Relaxed structures: In0.6875Al0.3125As/In0.875Ga0.125As0.5625P0.4375 on In0.6875Ga0.3125As(001)

Each layer is strained to the substrate's lattice, and an alloy is one quasirandom cell.

Bulk In0.875Ga0.125As0.5625P0.4375, strained in its (001) plane (9 As, 2 Ga, 14 In and 7 P atoms), relaxed in r2SCAN+rVV10:
32
Lattice="8.4146 0 0 0 8.4146 0 0 0 11.8619" pbc="T T T"
In 4.235 4.221 0.718
In 0.015 8.353 0.733
Ga 4.205 8.389 0.69
In 8.39 4.274 0.767
As 6.204 8.401 2.118
P 6.297 4.224 2.196
As 2.22 8.305 2.2
As 2.122 4.314 2.282
In 6.291 2.128 3.62
In 2.123 2.085 3.679
Ga 2.179 6.323 3.715
In 6.248 6.29 3.669
As 0.084 6.317 5.08
P 4.128 6.304 5.11
As 4.23 2.112 5.207
As 8.391 2.105 5.174
In 4.235 8.345 6.644
In 8.386 4.234 6.707
In 4.23 4.279 6.664
In 8.377 8.392 6.685
As 2.128 4.223 8.209
P 6.281 4.233 8.186
As 2.114 8.399 8.172
P 6.291 8.388 8.152
In 6.24 2.082 9.62
In 2.172 2.088 9.71
In 6.285 6.331 9.663
In 2.125 6.327 9.752
As 8.399 2.114 11.136
P 8.39 6.304 11.106
P 4.22 2.003 11.227
P 4.229 6.404 11.199

A superlattice of the two layers (6 Al, 39 As, 4 Ga, 38 In and 9 P atoms), relaxed in r2SCAN:
96
Lattice="8.4146 0 0 0 8.4146 0 0 0 35.65" pbc="T T T"
In 0.032 4.24 0.657
In 4.172 4.269 0.676
Al 4.182 8.357 0.688
In 0.015 8.394 0.753
As 6.18 8.391 2.138
As 2.099 4.213 2.241
As 6.313 4.223 2.162
As 2.229 8.405 2.192
In 6.262 2.104 3.703
In 6.274 6.305 3.717
In 2.151 2.098 3.763
In 2.144 6.314 3.775
As 8.397 2.093 5.233
As 8.391 6.32 5.228
As 4.237 6.205 5.348
As 4.224 2.206 5.369
Al 4.23 4.222 6.795
In 8.383 4.217 6.783
In 4.235 8.4 6.786
In 8.38 8.405 6.781
As 2.207 4.307 8.202
As 6.197 4.206 8.303
As 2.098 8.315 8.277
As 6.31 0.002 8.38
In 2.137 2.118 9.666
Al 6.277 2.112 9.672
Al 2.134 6.3 9.661
Al 6.28 6.302 9.668
As 8.413 6.272 10.943
As 8.312 2.139 11.032
As 4.311 2.011 11.139
As 4.209 6.4 11.052
Al 4.227 8.396 12.531
In 8.396 8.392 12.503
In 4.232 4.224 12.555
In 8.384 4.228 12.596
As 2.199 0.002 13.933
As 6.214 8.403 13.981
As 2.122 4.199 14.082
As 6.286 4.206 14.156
In 6.272 2.041 15.631
In 2.139 2.057 15.577
In 2.15 6.351 15.557
In 6.266 6.362 15.612
As 0.022 2.087 17.114
As 0.016 6.326 17.055
As 4.178 1.991 17.227
As 4.192 6.407 17.196
In 8.411 4.238 18.624
In 0.039 8.382 18.642
Ga 4.178 8.387 18.646
In 4.216 4.215 18.654
As 6.216 8.402 20.017
P 6.319 4.216 20.074
As 2.206 8.308 20.149
As 2.103 4.309 20.204
In 6.298 2.13 21.52
In 2.119 2.089 21.61
Ga 2.169 6.316 21.639
In 6.265 6.282 21.558
As 0.078 6.314 22.996
P 4.14 6.301 23.003
As 4.24 2.113 23.112
As 8.385 2.104 23.089
In 4.238 8.342 24.544
In 8.384 4.233 24.612
In 4.235 4.28 24.562
In 8.374 8.391 24.593
As 2.13 4.224 26.101
P 6.283 4.233 26.081
As 2.114 8.399 26.074
P 6.292 8.387 26.057
In 6.249 2.088 27.513
In 2.171 2.094 27.606
In 2.124 6.321 27.647
In 6.294 6.324 27.556
As 8.4 2.133 29.04
P 8.39 6.29 29.008
P 4.227 2.013 29.107
P 4.236 6.398 29.077
Ga 4.214 8.392 30.403
In 4.243 4.224 30.47
In 0.011 8.355 30.469
In 8.384 4.279 30.563
As 6.197 8.403 31.842
As 2.231 8.31 31.892
P 6.276 4.231 31.991
As 2.148 4.327 32.047
In 2.151 2.063 33.386
In 6.262 2.103 33.378
In 6.22 6.327 33.432
Ga 2.21 6.37 33.438
As 0.104 6.355 34.759
As 8.413 2.077 34.852
P 4.109 6.422 34.911
As 4.206 2.002 34.989
